Relaxed structures from a DFT study of Au on C's site in C (Fd-3m)

They can include metastable forms and reference structures, such as a clean host or a free molecule. Learned potentials proposed many of the starting structures, and made any amorphous part.

A periodic cell (AuC255, net moment 3 μB), relaxed in HSE06:
256
Lattice="-7.0907 7.0907 7.0907 7.0907 -7.0907 7.0907 7.0907 7.0907 -7.0907" pbc="T T T"
C 6.2 6.202 -6.199
C 7.084 5.322 -5.317
C 5.316 7.09 -5.314
C 6.201 4.432 -4.431
C 4.432 6.205 -4.429
C 3.548 3.546 -3.544
C 7.087 3.546 -3.546
C 5.317 5.318 -3.545
C 3.551 7.097 -3.544
C 2.666 2.662 -2.656
C 4.433 4.431 -2.66
C 7.971 4.434 -2.662
C 2.671 6.217 -2.659
C 6.203 6.205 -2.661
C 4.433 7.979 -2.66
C 3.548 1.774 -1.772
C 7.087 1.771 -1.772
C 5.319 3.54 -1.778
C 8.858 3.545 -1.773
C 1.792 3.555 -1.762
C 3.551 5.322 -1.773
C 7.089 5.314 -1.778
C 1.776 7.097 -1.773
C 5.319 7.09 -1.776
C 3.544 8.865 -1.776
C 10.584 1.751 -1.721
C 2.664 0.89 -0.884
C 6.201 0.887 -0.886
C 4.433 2.658 -0.886
C 7.971 2.656 -0.884
C 2.67 4.438 -0.88
C 6.204 4.419 -0.899
C 0.892 6.216 -0.88
C 4.435 6.202 -0.891
C 2.656 7.981 -0.891
C 9.705 0.881 -0.842
C 0.93 2.664 -0.842
C -0.001 0.001 0.005
C 3.545 0.006 -0.004
C 7.084 0.001 0.004
C 10.625 -0.01 0.02
C 1.795 1.776 0.023
C 5.317 1.773 0
C 8.84 1.769 0.023
C 3.551 3.545 0.004
C 7.089 3.539 -0.004
C 0.009 3.555 0.02
C 1.777 5.323 0.005
C 5.321 5.295 -0.022
C -0.001 7.097 0.004
C 3.546 7.092 -0.004
C 1.75 8.867 -0.022
C 6.209 6.16 0.842
C 2.614 9.755 0.842
C 2.653 -0.875 0.881
C 6.2 -0.881 0.884
C 9.743 -0.892 0.898
C 0.888 0.89 0.892
C 4.432 0.889 0.887
C 7.964 0.886 0.899
C 11.519 0.883 0.894
C -0.884 2.662 0.894
C 2.671 2.659 0.899
C 6.203 2.657 0.887
C 9.747 2.656 0.892
C 0.892 4.438 0.898
C 4.435 4.426 0.884
C 7.982 4.42 0.881
C -0.887 6.217 0.899
C 2.661 6.207 0.889
C 0.88 7.981 0.884
C 4.433 7.979 0.873
C 0.874 11.528 0.881
C 5.339 7.04 1.722
C 3.494 8.885 1.722
C 3.535 -1.753 1.763
C 7.089 -1.768 1.774
C 10.636 -1.777 1.779
C 1.768 0.006 1.774
C 5.316 0.003 1.773
C 8.859 0.001 1.779
C 0 1.774 1.776
C 3.551 1.774 1.779
C 7.084 1.771 1.779
C 10.635 1.771 1.776
C -1.772 3.546 1.776
C 1.776 3.545 1.779
C 5.319 3.542 1.773
C 8.867 3.539 1.774
C -0.001 5.322 1.779
C 3.546 5.314 1.774
C 7.1 5.298 1.763
C -1.772 7.097 1.779
C 1.768 7.092 1.774
C -0.004 8.865 1.773
C -1.775 10.63 1.779
C 1.752 10.646 1.763
C 9.755 -2.657 2.663
C 2.614 -2.615 2.654
C 6.202 -2.645 2.661
C 0.873 -0.874 2.659
C 4.428 -0.879 2.656
C 7.979 -0.881 2.663
C -0.889 0.889 2.661
C 2.659 0.889 2.66
C 6.201 0.888 2.662
C 9.749 0.887 2.662
C -2.657 2.657 2.661
C 0.886 2.658 2.662
C 4.433 2.657 2.662
C 7.976 2.657 2.66
C -0.888 4.431 2.662
C 2.656 4.426 2.663
C 6.207 4.424 2.656
C -2.657 6.205 2.66
C 0.88 6.202 2.663
C 4.433 6.19 2.661
C -0.889 7.979 2.662
C 2.644 7.979 2.661
C -2.658 9.747 2.662
C 0.878 9.753 2.656
C 3.494 -3.494 3.525
C 1.75 -1.75 3.542
C 5.317 -1.763 3.546
C 8.885 -1.75 3.549
C -0.006 0.006 3.544
C 3.544 0.003 3.544
C 7.09 0.003 3.547
C -1.773 1.773 3.546
C 1.772 1.773 3.546
C 5.317 1.773 3.546
C 8.863 1.773 3.546
C -3.54 3.54 3.544
C -0.006 3.54 3.547
C 3.544 3.542 3.547
C 7.091 3.542 3.544
C -1.773 5.318 3.546
C 1.75 5.295 3.549
C 5.317 5.309 3.546
C -3.543 7.09 3.544
C -0.004 7.09 3.547
C -1.773 8.863 3.546
C 1.763 8.863 3.546
C 7.141 -3.494 3.567
C 3.494 7.04 3.567
C 4.433 -2.645 4.43
C 8.021 -2.615 4.437
C 2.656 -0.881 4.428
C 6.207 -0.879 4.435
C 0.886 0.887 4.43
C 4.434 0.888 4.43
C 7.976 0.889 4.431
C -0.889 2.657 4.43
C 2.659 2.657 4.431
C 6.201 2.657 4.43
C 9.749 2.658 4.43
C -2.659 4.432 4.43
C 0.873 4.419 4.432
C 4.428 4.424 4.435
C 7.979 4.426 4.428
C -4.427 6.202 4.428
C -0.889 6.205 4.431
C 2.614 6.16 4.437
C 6.202 6.19 4.43
C -2.658 7.979 4.43
C 0.878 7.974 4.435
C -0.889 9.747 4.43
C 2.645 9.748 4.43
C 6.413 -4.222 4.641
C 4.222 7.767 4.642
C 3.546 -1.768 5.318
C 7.1 -1.753 5.328
C 1.776 0.001 5.312
C 5.319 0.003 5.319
C 0 1.771 5.315
C 3.551 1.771 5.312
C 7.084 1.774 5.312
C -1.774 3.546 5.315
C 1.768 3.539 5.318
C 5.316 3.542 5.319
C 8.859 3.545 5.312
C -3.545 5.322 5.312
C -0.007 5.314 5.318
C 3.535 5.298 5.328
C 7.089 5.314 5.318
C -5.314 7.092 5.317
C -1.774 7.097 5.312
C 1.752 7.081 5.328
C 7.141 -5.297 5.369
C 5.339 -3.494 5.369
C 5.296 7.04 5.369
C 6.202 -6.203 6.219
C 4.433 -4.433 6.219
C 2.661 -2.662 6.202
C 6.209 -2.615 6.249
C 0.892 -0.892 6.193
C 4.435 -0.881 6.207
C -0.884 0.883 6.197
C 2.671 0.886 6.192
C 6.203 0.889 6.204
C -2.662 2.662 6.197
C 0.888 2.656 6.199
C 4.432 2.657 6.204
C 7.964 2.659 6.192
C -4.438 4.438 6.193
C -0.89 4.434 6.199
C 2.653 4.42 6.211
C 6.2 4.426 6.207
C -2.66 6.217 6.192
C 0.874 6.199 6.211
C 4.426 6.16 6.249
C 5.317 -5.318 7.1
C 3.546 -3.546 7.095
C 1.777 -1.777 7.086
C 5.321 -1.75 7.113
C 0.01 -0.01 7.071
C 3.551 0.001 7.087
C -1.773 1.773 7.082
C 1.795 1.769 7.068
C 5.317 1.773 7.091
C -0.001 3.545 7.087
C 3.545 3.539 7.095
C 7.084 3.545 7.087
C -3.556 3.555 7.071
C -5.323 5.323 7.086
C -1.777 5.341 7.068
C 1.768 5.313 7.096
C 5.314 5.296 7.114
C 0.93 0.881 7.933
C -2.665 4.476 7.933
C 4.435 -2.657 7.983
C 2.67 -0.892 7.971
C 4.433 0.887 7.978
C -0.889 2.657 7.963
C 2.664 2.656 7.975
C 6.201 2.658 7.978
C 0.883 4.429 7.98
C 4.431 4.419 7.99
C 0.051 1.752 8.812
C -1.794 3.597 8.813
C 3.551 -1.777 8.864
C 1.792 -0.01 8.854
C 3.548 1.771 8.863
C 1.777 3.545 8.864
C -0.677 0.677 9.54
C -2.869 2.869 9.541
C 0.93 -0.931 9.745
C 2.666 0.883 9.747
C 2.671 -2.672 9.75
C 0.9 2.657 9.752
C 1.795 -1.795 10.633
C 0.051 -0.051 10.615
Au -1.773 1.773 10.636
C 1.781 1.773 10.636
C 0.9 0.888 11.521
C 0.883 -0.884 13.293

A periodic cell (AuC255, charge -1), relaxed in r2SCAN:
256
Lattice="-7.1201 7.1201 7.1201 7.1201 -7.1201 7.1201 7.1201 7.1201 -7.1201" pbc="T T T"
C 7.109 5.35 -5.343
C 6.225 4.454 -4.45
C 4.453 6.235 -4.45
C 3.567 3.564 -3.558
C 7.112 3.564 -3.561
C 5.34 5.344 -3.56
C 3.572 7.132 -3.558
C 2.683 2.675 -2.668
C 9.762 2.677 -2.673
C 4.454 4.454 -2.669
C 7.997 4.459 -2.672
C 6.226 6.235 -2.669
C 2.692 6.252 -2.67
C 4.455 8.015 -2.668
C 2.674 9.787 -2.669
C 3.566 1.781 -1.78
C 1.807 3.578 -1.775
C 5.341 3.557 -1.784
C 8.888 3.561 -1.781
C 3.57 5.35 -1.776
C 7.116 5.34 -1.782
C 1.79 7.13 -1.776
C 5.341 7.123 -1.775
C 3.563 8.902 -1.775
C 2.678 0.892 -0.888
C 6.226 0.89 -0.89
C 9.747 0.883 -0.862
C 0.932 2.676 -0.862
C 4.453 2.669 -0.89
C 8.001 2.667 -0.888
C 6.228 4.44 -0.898
C 2.684 4.458 -0.885
C 0.898 6.244 -0.885
C 4.456 6.232 -0.885
C 2.672 8.016 -0.885
C 3.56 0.007 -0.002
C 7.113 0 0.003
C 1.799 1.786 0.014
C 5.34 1.78 0
C 8.88 1.774 0.014
C 0.009 3.569 0.008
C 3.567 3.559 0.003
C 7.119 3.553 -0.002
C 1.785 5.346 0.004
C 5.346 5.32 -0.013
C -0.001 7.127 0.003
C 3.565 7.125 0.014
C 1.76 8.906 -0.013
C 2.661 -0.876 0.885
C 6.227 -0.882 0.889
C 9.786 -0.894 0.896
C 0.887 0.896 0.886
C 4.45 0.893 0.891
C 8 0.891 0.899
C 11.568 0.888 0.885
C 2.679 2.669 0.899
C 6.229 2.667 0.891
C 9.792 2.664 0.886
C 4.452 4.442 0.889
C 8.018 4.435 0.885
C 0.893 4.454 0.896
C -0.892 6.24 0.899
C 2.671 6.231 0.897
C 6.236 6.188 0.863
C 0.881 8.012 0.889
C 4.458 8.019 0.908
C 2.627 9.796 0.863
C 0.875 11.578 0.885
C 3.542 -1.753 1.776
C 7.12 -1.769 1.782
C 10.684 -1.78 1.783
C 1.77 0.01 1.777
C 5.338 0.006 1.781
C 8.899 0.004 1.783
C 12.458 0.003 1.776
C -0.004 1.782 1.776
C 3.563 1.782 1.785
C 7.116 1.778 1.785
C 10.683 1.778 1.776
C 8.91 3.549 1.777
C 1.78 3.556 1.783
C 5.341 3.554 1.781
C -0.004 5.34 1.783
C 3.559 5.328 1.782
C 7.137 5.313 1.776
C -1.779 7.123 1.785
C 1.768 7.119 1.782
C 5.374 7.067 1.766
C -0.007 8.901 1.781
C 3.507 8.934 1.766
C -1.782 10.677 1.785
C 1.752 10.698 1.776
C 9.802 -2.661 2.672
C 2.604 -2.604 2.675
C 6.236 -2.643 2.674
C 0.867 -0.868 2.67
C 4.445 -0.877 2.669
C 8.018 -0.877 2.672
C -0.896 0.895 2.669
C 2.665 0.894 2.67
C 6.229 0.893 2.672
C 9.795 0.893 2.67
C -2.665 2.664 2.669
C 0.885 2.667 2.67
C 4.45 2.666 2.672
C 8.014 2.665 2.67
C -0.894 4.445 2.67
C 2.661 4.437 2.672
C 6.234 4.436 2.669
C -2.666 6.226 2.67
C 0.877 6.221 2.672
C 4.443 6.202 2.674
C -0.894 8.01 2.672
C 2.642 8.003 2.674
C -2.667 9.789 2.672
C 0.876 9.795 2.669
C 3.477 -3.478 3.541
C 7.202 -3.478 3.58
C 5.34 -1.762 3.56
C 1.741 -1.742 3.557
C 8.938 -1.742 3.564
C -0.013 0.012 3.559
C 3.556 0.007 3.559
C 7.124 0.007 3.562
C -1.78 1.78 3.56
C 1.775 1.78 3.56
C 5.34 1.78 3.56
C 8.904 1.78 3.56
C -3.548 3.548 3.559
C -0.013 3.548 3.562
C 3.556 3.552 3.562
C 7.124 3.552 3.559
C -1.78 5.335 3.56
C 1.741 5.302 3.564
C 5.34 5.322 3.56
C 3.478 7.038 3.58
C -3.553 7.116 3.559
C -0.008 7.116 3.562
C -1.78 8.9 3.56
C 1.762 8.9 3.56
C 4.443 -2.643 4.447
C 8.075 -2.605 4.446
C 2.661 -0.877 4.448
C 4.45 0.893 4.448
C 6.229 2.666 4.448
C 8.018 4.437 4.448
C -4.438 6.221 4.448
C 2.604 6.164 4.446
C 6.236 6.202 4.447
C -2.667 8.01 4.448
C -0.894 9.789 4.448
C 6.234 -0.877 4.452
C 0.885 0.893 4.451
C 8.014 0.894 4.451
C -0.896 2.664 4.452
C 2.665 2.665 4.451
C -2.667 4.445 4.451
C 0.867 4.427 4.45
C 4.445 4.436 4.452
C -0.895 6.226 4.451
C 0.876 8.005 4.452
C 6.466 -4.214 4.59
C 4.213 7.773 4.59
C 3.559 -1.769 5.339
C 7.137 -1.753 5.345
C 1.78 0.004 5.338
C 5.341 0.006 5.34
C -0.004 1.778 5.345
C 3.563 1.778 5.336
C 7.116 1.782 5.336
C 1.77 3.549 5.344
C -1.782 3.557 5.345
C 5.338 3.554 5.34
C 8.899 3.556 5.338
C -3.556 5.34 5.338
C -0.011 5.33 5.344
C 3.542 5.313 5.345
C 7.121 5.328 5.339
C -5.329 7.119 5.339
C -1.782 7.123 5.336
C 1.752 7.102 5.345
C -0.007 8.898 5.34
C 7.172 -5.306 5.355
C 5.374 -3.508 5.355
C 5.305 7.067 5.355
C 3.507 8.866 5.355
C 4.458 -4.459 6.213
C 2.671 -2.672 6.224
C 0.893 -0.894 6.225
C 4.452 -0.882 6.232
C -0.888 0.888 6.236
C 2.679 0.891 6.222
C 6.229 0.893 6.23
C -2.672 2.672 6.236
C 0.887 2.664 6.235
C 4.45 2.667 6.23
C 8 2.669 6.222
C -0.897 4.448 6.235
C 2.662 4.435 6.235
C 6.227 4.442 6.232
C -4.454 4.454 6.225
C -2.669 6.24 6.222
C 0.875 6.222 6.235
C 6.236 -2.628 6.258
C 4.443 6.188 6.258
C 5.34 -5.34 7.108
C 3.565 -3.566 7.107
C 1.785 -1.786 7.117
C 5.346 -1.76 7.134
C 0.009 -0.01 7.113
C 3.567 0 7.118
C -1.78 1.78 7.133
C 1.8 1.774 7.107
C 5.34 1.78 7.12
C -3.57 3.569 7.113
C -0.006 3.554 7.134
C 3.56 3.553 7.123
C 7.113 3.559 7.118
C -5.346 5.346 7.117
C 1.774 5.334 7.124
C 5.334 5.32 7.134
C -1.786 5.36 7.107
C 3.55 7.11 7.128
C 6.232 -4.448 8.005
C 4.456 -2.673 8.006
C 2.684 -0.898 8.006
C 0.932 0.883 7.983
C 4.453 0.89 8.011
C -0.899 2.661 8.028
C 2.678 2.667 8.009
C 6.226 2.669 8.011
C 0.888 4.448 8.017
C 4.451 4.44 8.019
C -2.677 4.492 7.983
C 6.223 6.232 8.006
C 5.341 -3.563 8.896
C 3.57 -1.79 8.897
C 1.807 -0.018 8.896
C 0.052 1.746 8.886
C 3.566 1.778 8.901
C -1.815 3.613 8.886
C 1.791 3.561 8.902
C -0.653 0.653 9.651
C -2.908 2.907 9.651
C 2.692 -2.693 9.79
C 0.955 -0.956 9.795
C 2.683 0.885 9.789
C 0.917 2.677 9.794
C 1.818 -1.818 10.677
C 0.082 -0.083 10.661
Au -1.78 1.78 10.679
C 1.797 1.78 10.681
C 0.917 0.883 11.567
C 0.888 -0.889 13.344
C -0.899 0.898 13.333
C -0.006 0.005 14.227

A periodic cell (AuC255, charge -1), relaxed in HSE06:
256
Lattice="-7.0907 7.0907 7.0907 7.0907 -7.0907 7.0907 7.0907 7.0907 -7.0907" pbc="T T T"
C 7.08 5.328 -5.321
C 6.199 4.436 -4.432
C 4.435 6.209 -4.433
C 3.552 3.549 -3.544
C 7.083 3.549 -3.546
C 5.318 5.323 -3.545
C 3.557 7.103 -3.544
C 2.671 2.664 -2.657
C 9.722 2.666 -2.662
C 4.436 4.436 -2.658
C 7.964 4.441 -2.661
C 2.682 6.227 -2.658
C 6.201 6.209 -2.658
C 4.437 7.982 -2.656
C 2.664 9.746 -2.658
C 3.551 1.774 -1.773
C 5.319 3.542 -1.777
C 8.851 3.547 -1.773
C 1.799 3.563 -1.768
C 3.555 5.328 -1.769
C 7.086 5.318 -1.774
C 1.782 7.101 -1.769
C 5.319 7.094 -1.768
C 3.548 8.865 -1.768
C 2.667 0.889 -0.885
C 6.201 0.887 -0.887
C 9.708 0.88 -0.859
C 0.928 2.665 -0.859
C 4.434 2.658 -0.887
C 7.968 2.657 -0.885
C 2.673 4.44 -0.881
C 6.203 4.422 -0.894
C 0.894 6.218 -0.881
C 4.437 6.207 -0.881
C 2.661 7.983 -0.881
C 3.546 0.006 -0.002
C 7.084 0.001 0.003
C 1.792 1.778 0.014
C 5.318 1.773 0
C 8.843 1.767 0.014
C 3.552 3.544 0.003
C 7.089 3.539 -0.002
C 0.009 3.554 0.006
C 1.778 5.323 0.004
C 5.323 5.298 -0.013
C -0.001 7.097 0.003
C 3.55 7.096 0.014
C 1.752 8.869 -0.013
C 2.651 -0.872 0.882
C 6.202 -0.878 0.885
C 9.746 -0.89 0.891
C 0.883 0.892 0.881
C 4.432 0.889 0.887
C 7.967 0.887 0.895
C 11.52 0.885 0.88
C 2.668 2.658 0.895
C 6.203 2.656 0.887
C 9.752 2.653 0.881
C 0.889 4.435 0.891
C 4.434 4.423 0.885
C 7.985 4.417 0.882
C -0.888 6.214 0.895
C 2.66 6.205 0.893
C 6.21 6.162 0.86
C 0.878 7.979 0.885
C 4.44 7.985 0.907
C 2.617 9.756 0.86
C 0.872 11.53 0.882
C 7.092 -1.76 1.774
C 10.64 -1.773 1.775
C 3.528 -1.747 1.769
C 1.762 0.01 1.77
C 5.316 0.006 1.773
C 8.863 0.004 1.775
C 12.407 0.003 1.768
C -0.004 1.774 1.768
C 3.548 1.774 1.777
C 7.087 1.771 1.777
C 10.639 1.771 1.768
C 1.772 3.541 1.775
C 5.319 3.539 1.773
C 8.873 3.535 1.77
C -0.005 5.318 1.775
C 3.543 5.306 1.774
C 7.108 5.292 1.769
C 5.351 7.037 1.759
C -1.772 7.094 1.777
C 1.76 7.089 1.774
C -0.006 8.865 1.773
C 3.492 8.896 1.759
C -1.775 10.633 1.777
C 1.746 10.653 1.769
C 9.762 -2.65 2.661
C 2.592 -2.593 2.664
C 6.211 -2.632 2.663
C 0.863 -0.863 2.659
C 4.427 -0.874 2.658
C 7.986 -0.874 2.661
C -0.892 0.892 2.657
C 2.654 0.891 2.658
C 6.204 0.89 2.661
C 9.755 0.889 2.658
C -2.654 2.653 2.657
C 0.881 2.656 2.658
C 4.432 2.656 2.661
C 7.981 2.654 2.658
C -0.89 4.426 2.658
C 2.649 4.419 2.661
C 6.209 4.419 2.658
C -2.655 6.2 2.658
C 0.873 6.195 2.661
C 4.424 6.177 2.663
C -0.89 7.977 2.661
C 2.631 7.97 2.663
C -2.656 9.749 2.661
C 0.873 9.754 2.658
C 3.46 -3.46 3.53
C 5.318 -1.755 3.546
C 1.733 -1.734 3.543
C 8.902 -1.734 3.548
C -0.013 0.012 3.544
C 3.541 0.007 3.544
C 7.094 0.007 3.547
C -1.773 1.773 3.546
C 1.767 1.773 3.546
C 5.318 1.773 3.546
C 8.868 1.773 3.546
C -3.533 3.533 3.544
C -0.013 3.533 3.547
C 3.541 3.538 3.547
C 7.094 3.538 3.544
C -1.773 5.313 3.546
C 1.733 5.279 3.548
C 5.318 5.301 3.546
C -3.538 7.086 3.544
C -0.008 7.086 3.547
C -1.773 8.863 3.546
C 1.755 8.863 3.546
C 7.175 -3.46 3.561
C 3.46 7.005 3.561
C 4.424 -2.632 4.428
C 8.043 -2.593 4.427
C 2.649 -0.874 4.43
C 6.209 -0.874 4.434
C 0.881 0.889 4.433
C 4.432 0.89 4.43
C 7.981 0.891 4.433
C -0.892 2.653 4.434
C 2.654 2.654 4.433
C 6.204 2.656 4.43
C -2.656 4.426 4.433
C 0.863 4.409 4.432
C 4.427 4.419 4.434
C 7.986 4.419 4.43
C 2.592 6.138 4.427
C -4.419 6.195 4.43
C -0.891 6.2 4.433
C 6.211 6.177 4.428
C -2.656 7.977 4.43
C 0.873 7.972 4.434
C -0.89 9.749 4.43
C 6.441 -4.195 4.568
C 4.194 7.74 4.568
C 7.144 -5.285 5.333
C 5.351 -3.492 5.333
C 3.543 -1.76 5.317
C 7.108 -1.747 5.322
C 1.772 0.004 5.317
C 5.319 0.006 5.318
C -0.004 1.771 5.323
C 3.548 1.771 5.314
C 7.087 1.774 5.314
C -1.775 3.542 5.323
C 1.762 3.535 5.322
C 5.316 3.539 5.318
C 8.863 3.541 5.317
C -3.541 5.318 5.317
C -0.011 5.308 5.322
C 3.528 5.292 5.322
C 7.092 5.306 5.317
C 5.285 7.037 5.333
C -5.306 7.089 5.317
C -1.775 7.094 5.314
C 1.746 7.073 5.322
C 3.492 8.83 5.333
C -0.006 8.862 5.318
C 4.44 -4.44 6.185
C 2.66 -2.66 6.198
C 6.21 -2.617 6.232
C 0.889 -0.89 6.2
C 4.434 -0.878 6.206
C -0.885 0.885 6.211
C 2.668 0.887 6.197
C 6.203 0.889 6.204
C -2.661 2.661 6.211
C 0.883 2.653 6.21
C 4.432 2.656 6.204
C 7.967 2.658 6.197
C -4.436 4.435 6.2
C -0.893 4.429 6.21
C 2.651 4.417 6.21
C 6.202 4.423 6.206
C -2.658 6.214 6.197
C 0.872 6.196 6.21
C 4.425 6.162 6.232
C 5.318 -5.318 7.078
C 3.55 -3.551 7.077
C 1.778 -1.778 7.088
C 5.323 -1.753 7.104
C 0.009 -0.009 7.085
C 3.552 0.001 7.088
C -1.773 1.773 7.104
C 1.792 1.767 7.078
C 5.318 1.773 7.091
C -0.006 3.54 7.105
C 3.546 3.539 7.094
C 7.084 3.544 7.088
C -3.555 3.554 7.085
C -5.324 5.323 7.088
C -1.778 5.338 7.078
C 1.767 5.312 7.094
C 5.312 5.298 7.104
C 3.536 7.082 7.097
C 6.206 -4.43 7.971
C 4.437 -2.662 7.972
C 2.673 -0.895 7.972
C 0.928 0.88 7.95
C 4.434 0.887 7.978
C -0.895 2.65 7.997
C 2.667 2.657 7.976
C 6.201 2.658 7.978
C 0.885 4.43 7.984
C 4.432 4.422 7.985
C -2.666 4.473 7.95
C 6.198 6.207 7.972
C 0.053 1.74 8.849
C -1.806 3.599 8.849
C 5.319 -3.549 8.859
C 3.555 -1.783 8.86
C 1.799 -0.018 8.86
C 3.551 1.771 8.864
C 1.785 3.547 8.865
C -0.649 0.649 9.614
C -2.897 2.896 9.614
C 2.682 -2.682 9.75
C 2.671 0.882 9.748
C 0.952 -0.953 9.755
C 0.913 2.666 9.754
C 1.811 -1.812 10.634
C 0.085 -0.085 10.621
Au -1.773 1.773 10.636
C 1.79 1.773 10.636
C 0.913 0.879 11.519
C 0.885 -0.885 13.289
C -0.895 0.895 13.275
C -0.006 0.005 14.168
